Relaxed structures from a DFT study of P at the coincidence interface of Mo(110) with β-Si3N4(0001)

They can include metastable forms and reference structures, such as a clean host or a free molecule. Learned potentials proposed many of the starting structures, and made any amorphous part.

A periodic cell (127 Mo and 1 P atoms), relaxed in r2SCAN:
128
Lattice="12.6031 0 0 0 12.6031 0 0 0 12.6031" pbc="T T T"
P 0.001 0.001 0
Mo 3.138 0 0.001
Mo 6.301 0.001 0
Mo -0.001 3.136 0
Mo 3.148 3.149 -0.001
Mo 9.453 3.15 0
Mo 6.3 3.151 0
Mo 0 6.302 0
Mo 3.15 6.302 -0.001
Mo 6.301 6.302 0
Mo 9.452 6.302 0
Mo 0 9.468 -0.001
Mo 3.15 9.454 -0.001
Mo 6.302 9.453 -0.001
Mo 9.454 9.455 0
Mo 1.568 1.569 1.569
Mo 4.724 1.576 1.575
Mo 7.876 1.576 1.575
Mo 11.033 1.572 1.57
Mo 1.574 4.726 1.573
Mo 4.723 4.725 1.575
Mo 7.879 4.724 1.574
Mo 11.028 4.726 1.574
Mo 1.574 7.878 1.574
Mo 4.723 7.88 1.575
Mo 7.879 7.881 1.574
Mo 11.027 7.879 1.575
Mo 1.571 11.035 1.568
Mo 4.726 11.03 1.573
Mo 7.877 11.029 1.574
Mo 11.032 11.034 1.571
Mo -0.001 0.001 3.138
Mo 3.148 0.001 3.15
Mo 6.3 0.001 3.149
Mo 9.453 0.001 3.148
Mo -0.001 3.15 3.148
Mo 3.145 3.147 3.145
Mo 6.301 3.15 3.149
Mo 9.456 3.147 3.146
Mo 0 6.302 3.15
Mo 3.148 6.303 3.148
Mo 9.455 6.303 3.148
Mo 0 9.455 3.148
Mo 3.145 9.458 3.145
Mo 6.301 9.455 3.147
Mo 9.457 9.459 3.146
Mo 6.301 6.303 3.153
Mo 1.574 1.576 4.725
Mo 4.723 1.576 4.723
Mo 7.879 1.576 4.723
Mo 11.028 1.576 4.725
Mo 1.574 4.724 4.723
Mo 4.726 4.728 4.726
Mo 7.875 4.728 4.726
Mo 11.027 4.725 4.723
Mo 1.575 7.881 4.723
Mo 4.726 7.877 4.726
Mo 7.877 7.878 4.726
Mo 11.028 7.88 4.723
Mo 1.574 11.028 4.726
Mo 4.723 11.028 4.723
Mo 7.879 11.03 4.723
Mo 11.028 11.029 4.726
Mo 0 0.001 6.301
Mo 3.149 0 6.302
Mo 6.301 0.001 6.301
Mo 9.453 0.001 6.3
Mo 3.148 3.149 6.301
Mo 9.454 3.149 6.301
Mo 0 3.151 6.301
Mo 6.301 3.155 6.302
Mo 0 6.302 6.301
Mo 3.154 6.302 6.301
Mo 6.301 6.302 6.301
Mo 9.449 6.302 6.301
Mo 6.302 9.449 6.301
Mo 0 9.453 6.301
Mo 3.148 9.455 6.301
Mo 9.454 9.455 6.301
Mo 1.574 1.575 7.877
Mo 4.723 1.575 7.879
Mo 7.879 1.576 7.88
Mo 11.028 1.575 7.877
Mo 1.574 4.724 7.88
Mo 4.726 4.726 7.877
Mo 7.876 4.727 7.876
Mo 11.027 4.723 7.879
Mo 1.575 7.879 7.88
Mo 4.728 7.876 7.876
Mo 7.877 7.876 7.876
Mo 11.028 7.88 7.879
Mo 1.575 11.028 7.877
Mo 4.723 11.028 7.879
Mo 7.88 11.028 7.879
Mo 11.028 11.028 7.878
Mo 6.301 6.301 9.449
Mo 0 0 9.464
Mo 3.15 0 9.454
Mo 6.302 0 9.453
Mo 9.454 0 9.453
Mo 0 3.149 9.454
Mo 3.146 3.145 9.457
Mo 6.302 3.149 9.455
Mo 9.457 3.146 9.457
Mo -0.001 6.302 9.453
Mo 3.147 6.301 9.454
Mo 9.454 6.301 9.455
Mo 0 9.454 9.454
Mo 3.146 9.457 9.456
Mo 6.302 9.455 9.454
Mo 9.458 9.457 9.457
Mo 1.57 1.57 11.031
Mo 4.725 1.576 11.028
Mo 7.877 1.574 11.029
Mo 11.032 1.57 11.034
Mo 1.575 4.725 11.027
Mo 4.723 4.723 11.028
Mo 7.879 4.724 11.027
Mo 11.028 4.726 11.029
Mo 1.574 7.878 11.028
Mo 4.724 7.88 11.028
Mo 7.879 7.879 11.027
Mo 11.028 7.878 11.029
Mo 1.57 11.032 11.033
Mo 4.726 11.028 11.027
Mo 7.878 11.028 11.028
Mo 11.034 11.035 11.033
Mo 9.465 0.001 12.602

A periodic cell (128 Mo and 1 P atoms), relaxed in r2SCAN:
129
Lattice="12.6031 0 0 0 12.6031 0 0 0 12.6031" pbc="T T T"
P 1.576 0 0.001
Mo 3.732 0 -0.001
Mo 6.4 0 0
Mo 9.354 0 0.004
Mo 12.022 0.001 0.004
Mo 3.182 3.167 0.001
Mo 6.319 3.169 0.001
Mo 9.434 3.169 0.002
Mo 12.57 3.168 0.001
Mo 0.002 6.302 0.002
Mo 3.148 6.301 0
Mo 6.301 6.301 0.001
Mo 9.452 6.302 0.002
Mo 3.184 9.435 0.001
Mo 6.32 9.434 0.001
Mo 9.435 9.434 0.002
Mo 12.572 9.436 0.001
Mo 1.574 1.635 1.634
Mo 4.792 1.643 1.645
Mo 7.878 1.597 1.599
Mo 10.963 1.645 1.646
Mo 1.577 4.731 1.573
Mo 4.728 4.74 1.58
Mo 7.877 4.737 1.581
Mo 11.027 4.74 1.581
Mo 1.576 7.873 1.573
Mo 4.728 7.863 1.581
Mo 7.877 7.867 1.582
Mo 11.027 7.865 1.582
Mo 1.576 10.97 1.634
Mo 4.79 10.96 1.644
Mo 7.877 11.006 1.599
Mo 10.963 10.961 1.646
Mo 3.183 0 3.167
Mo 6.32 0 3.17
Mo 9.435 0 3.172
Mo 12.571 0 3.169
Mo 3.157 3.173 3.173
Mo 6.309 3.172 3.172
Mo 9.444 3.172 3.174
Mo 12.595 3.174 3.174
Mo 0.002 6.302 3.156
Mo 3.15 6.301 3.154
Mo 6.3 6.302 3.156
Mo 9.454 6.302 3.156
Mo 3.158 9.43 3.174
Mo 6.309 9.432 3.173
Mo 9.444 9.432 3.173
Mo 12.597 9.431 3.175
Mo 1.576 1.573 4.731
Mo 4.728 1.579 4.742
Mo 7.877 1.58 4.738
Mo 11.027 1.579 4.742
Mo 1.575 4.727 4.727
Mo 4.728 4.73 4.732
Mo 7.877 4.729 4.73
Mo 11.027 4.73 4.733
Mo 1.575 7.877 4.727
Mo 4.728 7.873 4.732
Mo 7.876 7.875 4.73
Mo 11.027 7.873 4.732
Mo 1.576 11.03 4.731
Mo 4.727 11.024 4.741
Mo 7.877 11.023 4.738
Mo 11.027 11.025 4.742
Mo 0.002 0 6.303
Mo 3.148 0 6.302
Mo 6.301 -0.001 6.303
Mo 9.452 0.001 6.303
Mo 0 3.154 6.304
Mo 3.15 3.154 6.303
Mo 6.301 3.155 6.303
Mo 9.453 3.156 6.304
Mo 0.005 6.302 6.304
Mo 3.146 6.301 6.302
Mo 6.296 6.301 6.303
Mo 9.458 6.302 6.303
Mo 0.001 9.449 6.303
Mo 3.15 9.449 6.302
Mo 6.301 9.448 6.302
Mo 9.453 9.448 6.303
Mo 1.575 1.573 7.875
Mo 4.726 1.578 7.864
Mo 7.877 1.58 7.868
Mo 11.026 1.58 7.865
Mo 1.575 4.727 7.878
Mo 4.727 4.731 7.874
Mo 7.877 4.729 7.877
Mo 11.026 4.73 7.874
Mo 1.575 7.876 7.878
Mo 4.727 7.873 7.873
Mo 7.877 7.874 7.876
Mo 11.026 7.873 7.874
Mo 1.575 11.03 7.875
Mo 4.727 11.024 7.864
Mo 7.877 11.023 7.868
Mo 11.026 11.024 7.864
Mo 3.183 0 9.437
Mo 6.319 0 9.434
Mo 9.434 0 9.436
Mo 12.571 0.001 9.438
Mo 3.157 3.173 9.431
Mo 6.31 3.171 9.433
Mo 9.445 3.171 9.434
Mo 12.596 3.174 9.432
Mo 3.149 6.301 9.45
Mo 9.454 6.301 9.45
Mo 3.159 9.429 9.431
Mo 6.309 9.431 9.432
Mo 9.445 9.432 9.434
Mo 12.597 9.431 9.433
Mo 0.001 6.302 9.452
Mo 6.301 6.301 9.45
Mo 1.575 1.634 10.971
Mo 4.791 1.642 10.96
Mo 7.877 1.597 11.007
Mo 10.963 1.643 10.962
Mo 1.575 4.73 11.032
Mo 4.726 4.739 11.024
Mo 7.877 4.736 11.025
Mo 11.026 4.74 11.025
Mo 1.574 7.872 11.033
Mo 4.727 7.863 11.024
Mo 7.877 7.866 11.025
Mo 11.025 7.863 11.026
Mo 1.577 10.968 10.971
Mo 4.791 10.958 10.96
Mo 7.876 11.006 11.007
Mo 10.962 10.96 10.962

A periodic cell (89 Mo, 64 N, 1 P and 48 Si atoms), relaxed in r2SCAN with the first 43 atoms held:
202
Lattice="0 7.7175 0 -13.6428 0 0 -1.589 -1.1952 25.0863" pbc="T T T"
Mo -8.42 0.877 0.298
Mo -11.044 1.123 0.42
Mo -5.679 1.087 0.377
Mo -12.134 3.573 0.398
Mo -6.43 3.648 0.365
Mo -1.152 3.65 0.389
Mo -9.145 3.692 0.401
Mo -12.894 6.326 0.419
Mo -1.97 6.362 0.403
Mo -0.095 1.065 0.539
Mo -3.803 3.901 0.468
Mo -4.747 6.328 0.488
Mo -2.956 1.171 0.599
Mo -10.226 6.048 0.669
Mo -7.429 6.262 0.733
N -11.529 1.501 22.033
N -2.222 1.028 22.066
N -6.637 1.457 22.091
Si -14.833 2.458 22.116
N -9.056 4.964 22.099
N -4.761 5.199 22.065
N -13.46 5.405 22.12
Si -10.848 -0.092 22.189
Si -8.401 1.648 22.213
Si -4.013 3.615 22.18
N -2.261 3.849 22.215
Si -1.586 5.47 22.223
Si -7.99 6.339 22.232
N -9.079 0.025 22.329
N -4.514 -0.034 23.431
Si -12.052 2.371 23.426
N -13.751 2.521 23.428
Si -2.784 0.249 23.51
Si -5.623 1.343 23.496
Si -12.49 5.491 23.542
Si -5.175 6.053 23.508
N -11.491 -0.788 23.635
N -8.998 2.539 23.582
N -4.45 2.666 23.573
N -11.335 4.028 23.596
Si -9.538 4.213 23.588
N -6.906 6.341 23.62
N -2.11 6.243 23.74
Mo -10.163 2.344 2.571
Mo -7.42 2.387 2.604
Mo -0.185 4.963 2.596
Mo -11.995 7.503 2.636
Mo -6.508 -0.118 2.72
Mo -12.916 2.38 2.697
Mo -4.716 2.429 2.677
Mo -1.99 2.437 2.655
Mo -11.089 4.897 2.677
Mo -8.317 4.911 2.741
Mo -5.606 4.955 2.726
Mo -2.898 5 2.68
Mo -9.257 7.534 2.682
Mo -3.824 7.546 2.679
Mo -1.087 7.526 2.67
Mo -13.835 1.092 4.877
Mo -11.089 1.074 4.889
Mo -8.366 1.092 4.878
Mo -5.626 1.102 4.897
Mo -2.907 1.1 4.914
Mo -12.011 3.638 4.874
Mo -9.27 3.64 4.882
Mo -6.531 3.655 4.915
Mo -3.806 3.673 4.915
Mo -1.094 3.678 4.902
Mo -12.915 6.228 4.877
Mo -10.185 6.228 4.886
Mo -7.451 6.235 4.924
Mo -4.729 6.237 4.924
Mo -2.002 6.243 4.903
Mo -12.024 -0.207 7.082
Mo -9.276 -0.205 7.108
Mo -1.103 -0.205 7.135
Mo -10.188 2.349 7.09
Mo -12.938 2.355 7.094
Mo -7.458 2.378 7.128
Mo -4.726 2.381 7.145
Mo -2.018 2.375 7.135
Mo -13.85 4.926 7.11
Mo -11.107 4.927 7.087
Mo -8.37 4.933 7.104
Mo -6.547 -0.201 7.154
Mo -3.816 -0.198 7.151
Mo -5.627 4.952 7.157
Mo -2.918 4.959 7.166
Mo -5.662 1.034 9.33
Mo -13.863 1.114 9.338
Mo -11.115 1.067 9.301
Mo -8.374 1.076 9.338
Mo -12.025 3.588 9.309
Mo -9.308 3.642 9.329
Mo -6.582 3.679 9.324
Mo -12.931 6.197 9.271
Mo -10.192 6.183 9.275
Mo -2.933 1.059 9.392
Mo -1.121 3.648 9.387
Mo -3.832 3.667 9.413
Mo -7.477 6.202 9.359
Mo -2.04 6.234 9.422
Mo -4.772 6.22 9.462
Mo -11.998 -0.336 11.34
P -11.104 4.793 11.28
Mo -9.255 -0.192 11.441
Mo -4.797 2.398 11.404
Mo -13.621 4.914 11.428
Mo -1.034 -0.196 11.526
Mo -10.262 2.287 11.543
Mo -7.472 2.413 11.479
Mo -6.544 -0.116 11.639
Mo -12.904 2.271 11.595
Mo -8.484 4.845 11.604
Mo -2.078 2.261 11.734
Mo -5.714 5.033 11.665
Mo -2.876 4.986 11.663
Mo -3.817 -0.077 11.8
N -2.323 0.666 13.122
N -6.769 1.344 13.443
N -11.487 1.582 13.421
N -2.337 3.645 13.368
Si -1.315 6.088 13.445
Si -10.951 -0.113 13.54
Si -4.086 3.527 13.504
N -4.652 5.196 13.494
Si -8.511 1.619 13.592
Si -14.271 3.358 13.589
N -8.888 4.963 13.612
Si -7.948 6.39 13.61
N -9.168 -0.015 13.653
N -13.618 5.007 13.751
N -4.553 0.038 14.69
Si -2.793 0.262 14.797
Si -5.677 1.413 14.833
Si -11.983 2.337 14.908
N -11.301 3.949 14.88
Si -9.549 4.12 14.929
Si -5.211 6.123 14.867
N -13.736 2.516 14.999
N -8.896 2.498 15.024
N -4.596 2.788 14.979
Si -12.401 5.285 14.981
N -6.947 6.355 15.029
N -2.001 6.439 14.979
N -11.455 6.75 14.977
N -2.287 1.096 16.275
N -6.604 1.449 16.344
Si -1.194 2.479 16.335
N -2.251 3.895 16.288
N -4.741 5.298 16.345
Si -10.84 -0.155 16.405
N -9.076 0.016 16.401
N -11.548 1.455 16.36
Si -8.363 1.63 16.421
Si -4.018 3.687 16.36
N -9.068 4.931 16.407
N -13.402 5.333 16.424
Si -1.521 5.503 16.369
Si -8.005 6.33 16.428
N -4.543 0.032 17.73
Si -2.784 0.226 17.737
Si -5.596 1.449 17.771
Si -12.089 2.296 17.783
N -13.863 2.429 17.79
N -4.53 2.857 17.805
N -11.369 3.905 17.815
Si -9.602 4.088 17.829
Si -12.415 5.325 17.847
Si -5.258 6.136 17.788
N -2.03 6.348 17.81
N -8.844 2.492 17.854
N -7.02 6.307 17.864
N -11.353 6.734 17.852
N -2.273 1.041 19.201
N -11.589 1.453 19.222
N -6.585 1.474 19.226
Si -1.216 2.457 19.221
N -2.26 3.878 19.241
N -4.778 5.275 19.228
Si -10.829 -0.139 19.287
N -9.07 0.035 19.323
Si -8.349 1.645 19.292
Si -4.019 3.682 19.255
N -9.087 4.924 19.268
N -13.42 5.361 19.276
Si -1.55 5.492 19.271
Si -8.023 6.331 19.304
Si -2.793 0.195 20.643
Si -12.097 2.328 20.631
N -13.862 2.455 20.647
N -11.354 -0.958 20.741
N -4.554 0.009 20.676
Si -5.601 1.433 20.663
N -8.856 2.488 20.731
N -4.515 2.818 20.69
N -11.379 3.938 20.722
Si -9.601 4.092 20.706
Si -12.424 5.359 20.705
Si -5.272 6.111 20.672
N -7.029 6.318 20.741
N -2.067 6.31 20.729

A periodic cell (89 Mo, 64 N, 1 P and 48 Si atoms), relaxed in r2SCAN with the first 43 atoms held:
202
Lattice="0 7.7175 0 -13.6428 0 0 -1.589 -1.1952 25.0863" pbc="T T T"
Mo -8.42 0.877 0.298
Mo -11.044 1.123 0.42
Mo -5.679 1.087 0.377
Mo -12.134 3.573 0.398
Mo -6.43 3.648 0.365
Mo -1.152 3.65 0.389
Mo -9.145 3.692 0.401
Mo -12.894 6.326 0.419
Mo -1.97 6.362 0.403
Mo -0.095 1.065 0.539
Mo -3.803 3.901 0.468
Mo -4.747 6.328 0.488
Mo -2.956 1.171 0.599
Mo -10.226 6.048 0.669
Mo -7.429 6.262 0.733
N -11.529 1.501 22.033
N -2.222 1.028 22.066
N -6.637 1.457 22.091
Si -14.833 2.458 22.116
N -9.056 4.964 22.099
N -4.761 5.199 22.065
N -13.46 5.405 22.12
Si -10.848 -0.092 22.189
Si -8.401 1.648 22.213
Si -4.013 3.615 22.18
N -2.261 3.849 22.215
Si -1.586 5.47 22.223
Si -7.99 6.339 22.232
N -9.079 0.025 22.329
N -4.514 -0.034 23.431
Si -12.052 2.371 23.426
N -13.751 2.521 23.428
Si -2.784 0.249 23.51
Si -5.623 1.343 23.496
Si -12.49 5.491 23.542
Si -5.175 6.053 23.508
N -11.491 -0.788 23.635
N -8.998 2.539 23.582
N -4.45 2.666 23.573
N -11.335 4.028 23.596
Si -9.538 4.213 23.588
N -6.906 6.341 23.62
N -2.11 6.243 23.74
Mo -10.146 2.36 2.582
Mo -7.403 2.407 2.607
Mo -13.804 4.979 2.604
Mo -11.974 7.521 2.645
Mo -6.495 -0.103 2.725
Mo -12.896 2.397 2.702
Mo -4.698 2.444 2.681
Mo -1.967 2.451 2.659
Mo -11.071 4.913 2.689
Mo -5.589 4.971 2.728
Mo -2.88 5.016 2.681
Mo -1.066 7.543 2.676
Mo -9.242 7.553 2.685
Mo -3.805 7.563 2.682
Mo -8.304 4.929 2.752
Mo -13.791 1.127 4.893
Mo -11.055 1.109 4.903
Mo -8.337 1.12 4.897
Mo -5.596 1.132 4.899
Mo -2.872 1.131 4.913
Mo -11.975 3.673 4.898
Mo -9.236 3.671 4.901
Mo -6.499 3.684 4.924
Mo -3.768 3.707 4.918
Mo -1.058 3.709 4.91
Mo -12.878 6.258 4.892
Mo -10.154 6.257 4.907
Mo -7.421 6.265 4.929
Mo -4.698 6.266 4.929
Mo -1.959 6.276 4.908
Mo -11.966 -0.164 7.123
Mo -9.223 -0.156 7.129
Mo -3.769 -0.151 7.143
Mo -1.059 -0.151 7.141
Mo -12.876 2.417 7.128
Mo -10.138 2.407 7.12
Mo -7.398 2.423 7.134
Mo -4.667 2.425 7.146
Mo -1.961 2.43 7.14
Mo -13.783 4.984 7.15
Mo -11.058 4.977 7.129
Mo -8.317 4.981 7.145
Mo -2.865 5.003 7.147
Mo -6.497 -0.148 7.151
Mo -5.574 5.001 7.161
Mo -8.3 1.147 9.345
Mo -13.8 1.168 9.349
Mo -11.057 1.151 9.336
Mo -9.225 3.7 9.347
Mo -12.861 6.273 9.339
Mo -5.577 1.108 9.386
Mo -2.869 1.108 9.371
Mo -11.934 3.673 9.391
Mo -6.484 3.707 9.353
Mo -1.06 3.73 9.391
Mo -10.145 6.244 9.367
Mo -7.395 6.278 9.362
Mo -4.698 6.268 9.405
Mo -1.968 6.275 9.398
Mo -3.761 3.7 9.455
Mo -9.163 -0.123 11.411
Mo -1.051 -0.151 11.549
Mo -12.012 -0.122 11.475
Mo -7.329 2.448 11.522
P -4.754 2.541 11.452
Mo -13.578 4.976 11.501
Mo -3.764 -0.052 11.636
Mo -2.049 2.278 11.641
Mo -12.9 2.371 11.582
Mo -10.168 2.356 11.593
Mo -8.285 4.852 11.553
Mo -10.947 5.057 11.618
Mo -5.634 5.128 11.599
Mo -6.455 -0.084 11.67
Mo -2.863 5.083 11.68
N -2.406 0.688 13.096
N -11.572 1.4 13.33
N -2.428 3.606 13.268
N -6.809 1.321 13.459
Si -4.137 3.514 13.508
N -9.187 4.983 13.51
N -4.691 5.134 13.513
Si -1.317 6.144 13.47
Si -10.909 -0.323 13.572
Si -8.549 1.601 13.567
Si -14.35 3.338 13.554
Si -8.053 6.324 13.578
N -9.184 -0.04 13.668
N -13.698 4.984 13.795
N -4.629 -0.018 14.728
Si -2.874 0.251 14.779
Si -5.736 1.354 14.843
Si -12.075 2.21 14.833
N -11.389 3.835 14.84
N -13.82 2.449 14.946
N -4.634 2.723 14.94
Si -9.64 4.065 14.898
Si -5.278 6.066 14.855
N -8.927 2.476 15.01
Si -12.463 5.196 15.011
N -7.036 6.247 14.981
N -2.047 6.446 14.988
N -11.476 6.642 15.023
N -2.357 1.081 16.267
N -11.617 1.391 16.323
Si -1.249 2.445 16.312
Si -4.063 3.647 16.34
N -2.299 3.873 16.25
N -4.802 5.249 16.335
Si -10.882 -0.205 16.419
N -9.122 -0.016 16.399
N -6.65 1.411 16.35
Si -8.408 1.6 16.415
N -9.139 4.893 16.372
N -13.454 5.286 16.445
Si -1.572 5.484 16.366
Si -8.064 6.284 16.407
N -4.583 -0.002 17.733
Si -2.826 0.204 17.735
Si -5.631 1.416 17.773
Si -12.13 2.261 17.752
N -13.903 2.402 17.762
N -8.879 2.467 17.848
N -4.563 2.825 17.792
N -11.408 3.872 17.793
Si -9.641 4.059 17.817
Si -5.299 6.102 17.778
N -7.064 6.272 17.837
N -2.066 6.327 17.81
Si -12.451 5.293 17.859
N -11.386 6.7 17.869
N -2.298 1.025 19.193
N -11.616 1.436 19.203
N -6.608 1.458 19.229
Si -1.239 2.439 19.21
Si -4.042 3.662 19.243
N -2.283 3.862 19.226
N -4.807 5.252 19.22
Si -10.853 -0.154 19.289
N -9.092 0.02 19.317
Si -8.373 1.629 19.291
N -9.113 4.905 19.252
N -13.445 5.341 19.287
Si -1.575 5.477 19.273
Si -8.047 6.313 19.294
Si -2.804 0.189 20.647
Si -12.108 2.318 20.621
N -13.874 2.445 20.634
N -11.365 -0.964 20.746
N -4.566 -0.001 20.673
Si -5.611 1.424 20.663
N -8.867 2.481 20.728
N -4.525 2.81 20.688
N -11.388 3.93 20.712
Si -9.61 4.086 20.706
Si -12.433 5.351 20.707
Si -5.284 6.1 20.667
N -7.042 6.307 20.727
N -2.08 6.302 20.729

A periodic cell (89 Mo, 64 N, 1 P and 48 Si atoms), relaxed in r2SCAN with the first 43 atoms held:
202
Lattice="0 7.7175 0 -13.6428 0 0 -1.589 -1.1952 25.0863" pbc="T T T"
Mo -8.42 0.877 0.298
Mo -11.044 1.123 0.42
Mo -5.679 1.087 0.377
Mo -12.134 3.573 0.398
Mo -6.43 3.648 0.365
Mo -1.152 3.65 0.389
Mo -9.145 3.692 0.401
Mo -12.894 6.326 0.419
Mo -1.97 6.362 0.403
Mo -0.095 1.065 0.539
Mo -3.803 3.901 0.468
Mo -4.747 6.328 0.488
Mo -2.956 1.171 0.599
Mo -10.226 6.048 0.669
Mo -7.429 6.262 0.733
N -11.529 1.501 22.033
N -2.222 1.028 22.066
N -6.637 1.457 22.091
Si -14.833 2.458 22.116
N -9.056 4.964 22.099
N -4.761 5.199 22.065
N -13.46 5.405 22.12
Si -10.848 -0.092 22.189
Si -8.401 1.648 22.213
Si -4.013 3.615 22.18
N -2.261 3.849 22.215
Si -1.586 5.47 22.223
Si -7.99 6.339 22.232
N -9.079 0.025 22.329
N -4.514 -0.034 23.431
Si -12.052 2.371 23.426
N -13.751 2.521 23.428
Si -2.784 0.249 23.51
Si -5.623 1.343 23.496
Si -12.49 5.491 23.542
Si -5.175 6.053 23.508
N -11.491 -0.788 23.635
N -8.998 2.539 23.582
N -4.45 2.666 23.573
N -11.335 4.028 23.596
Si -9.538 4.213 23.588
N -6.906 6.341 23.62
N -2.11 6.243 23.74
Mo -10.155 2.347 2.58
Mo -7.41 2.39 2.605
Mo -0.17 4.965 2.609
Mo -11.983 7.506 2.647
Mo -6.501 -0.117 2.726
Mo -12.904 2.381 2.7
Mo -4.703 2.429 2.679
Mo -1.973 2.435 2.664
Mo -11.079 4.902 2.685
Mo -8.313 4.915 2.748
Mo -5.594 4.958 2.729
Mo -2.884 5.001 2.679
Mo -9.249 7.537 2.688
Mo -3.809 7.546 2.684
Mo -1.073 7.527 2.676
Mo -13.803 1.096 4.897
Mo -11.072 1.082 4.903
Mo -8.358 1.094 4.895
Mo -5.606 1.105 4.896
Mo -2.879 1.1 4.918
Mo -11.99 3.642 4.904
Mo -9.251 3.647 4.893
Mo -6.515 3.66 4.917
Mo -3.778 3.675 4.919
Mo -1.068 3.677 4.91
Mo -12.892 6.23 4.892
Mo -10.171 6.23 4.903
Mo -7.434 6.243 4.926
Mo -4.706 6.239 4.923
Mo -1.97 6.243 4.917
Mo -11.987 -0.205 7.127
Mo -9.254 -0.197 7.127
Mo -6.519 -0.194 7.149
Mo -3.779 -0.192 7.149
Mo -1.068 -0.196 7.142
Mo -12.891 2.374 7.138
Mo -10.172 2.36 7.122
Mo -7.424 2.38 7.123
Mo -4.688 2.385 7.135
Mo -13.805 4.935 7.147
Mo -11.079 4.931 7.126
Mo -8.357 4.945 7.131
Mo -1.967 2.382 7.156
Mo -5.596 4.958 7.151
Mo -2.875 4.963 7.169
Mo -5.622 1.026 9.325
Mo -8.342 1.102 9.339
Mo -9.243 3.643 9.329
Mo -6.526 3.677 9.306
Mo -12.881 6.219 9.322
Mo -13.819 1.131 9.38
Mo -11.084 1.066 9.399
Mo -2.895 1.065 9.383
Mo -11.954 3.613 9.39
Mo -3.782 3.669 9.395
Mo -1.065 3.683 9.426
Mo -10.158 6.185 9.357
Mo -7.429 6.216 9.364
Mo -4.729 6.226 9.441
Mo -2 6.243 9.432
P -12.19 -0.264 11.311
Mo -9.249 -0.188 11.394
Mo -4.747 2.388 11.376
Mo -1.035 -0.189 11.541
Mo -7.395 2.402 11.495
Mo -13.515 4.94 11.513
Mo -6.533 -0.11 11.623
Mo -12.872 2.29 11.631
Mo -10.191 2.387 11.597
Mo -8.311 4.82 11.566
Mo -10.927 4.946 11.572
Mo -5.67 5.028 11.641
Mo -2.058 2.263 11.734
Mo -2.874 5.002 11.664
Mo -3.798 -0.086 11.802
N -2.336 0.668 13.141
N -11.519 1.603 13.403
N -2.356 3.648 13.361
Si -1.41 6.07 13.448
Si -10.997 -0.07 13.464
N -6.818 1.324 13.454
Si -4.109 3.515 13.493
N -9.146 5 13.512
N -4.667 5.184 13.495
N -9.237 -0.001 13.627
Si -8.55 1.63 13.577
Si -14.297 3.357 13.588
Si -8.06 6.376 13.564
N -13.676 5.026 13.766
N -4.602 0.024 14.685
Si -2.837 0.262 14.805
Si -5.714 1.406 14.825
Si -5.267 6.105 14.843
Si -12.025 2.337 14.901
N -11.366 3.956 14.881
Si -9.615 4.119 14.908
N -11.532 6.779 14.892
N -13.773 2.515 14.997
N -8.925 2.516 15.015
N -4.623 2.775 14.971
Si -12.461 5.298 14.983
N -7.03 6.295 14.971
N -2.053 6.438 14.994
N -2.322 1.096 16.28
N -6.637 1.439 16.34
N -11.581 1.457 16.345
Si -1.231 2.478 16.335
Si -4.056 3.684 16.35
N -2.285 3.896 16.287
N -4.793 5.291 16.33
Si -10.878 -0.151 16.361
N -9.114 0.019 16.369
Si -8.394 1.634 16.409
N -9.121 4.935 16.381
N -13.439 5.347 16.429
Si -1.562 5.505 16.377
Si -8.048 6.326 16.402
N -4.571 0.028 17.726
Si -2.813 0.226 17.743
Si -5.621 1.446 17.766
Si -12.116 2.295 17.776
N -13.889 2.429 17.784
N -8.866 2.495 17.846
N -4.557 2.855 17.799
N -11.397 3.905 17.805
Si -9.63 4.088 17.818
Si -12.44 5.327 17.843
Si -5.29 6.133 17.777
N -7.054 6.305 17.837
N -2.06 6.347 17.819
N -11.377 6.737 17.818
N -2.291 1.041 19.202
N -11.607 1.452 19.211
N -6.601 1.473 19.224
Si -1.234 2.456 19.222
Si -4.037 3.681 19.249
N -2.277 3.878 19.239
N -4.802 5.273 19.218
Si -10.845 -0.14 19.267
N -9.086 0.036 19.305
Si -8.365 1.647 19.286
N -9.106 4.924 19.256
N -13.435 5.364 19.276
Si -1.567 5.492 19.275
Si -8.04 6.331 19.292
Si -2.802 0.195 20.648
Si -12.103 2.326 20.628
N -13.869 2.455 20.642
N -11.359 -0.955 20.73
N -4.564 0.008 20.674
Si -5.609 1.433 20.661
N -8.863 2.488 20.728
N -4.524 2.819 20.688
N -11.385 3.937 20.716
Si -9.608 4.093 20.704
Si -12.43 5.36 20.702
Si -5.281 6.109 20.669
N -7.04 6.317 20.729
N -2.076 6.31 20.732
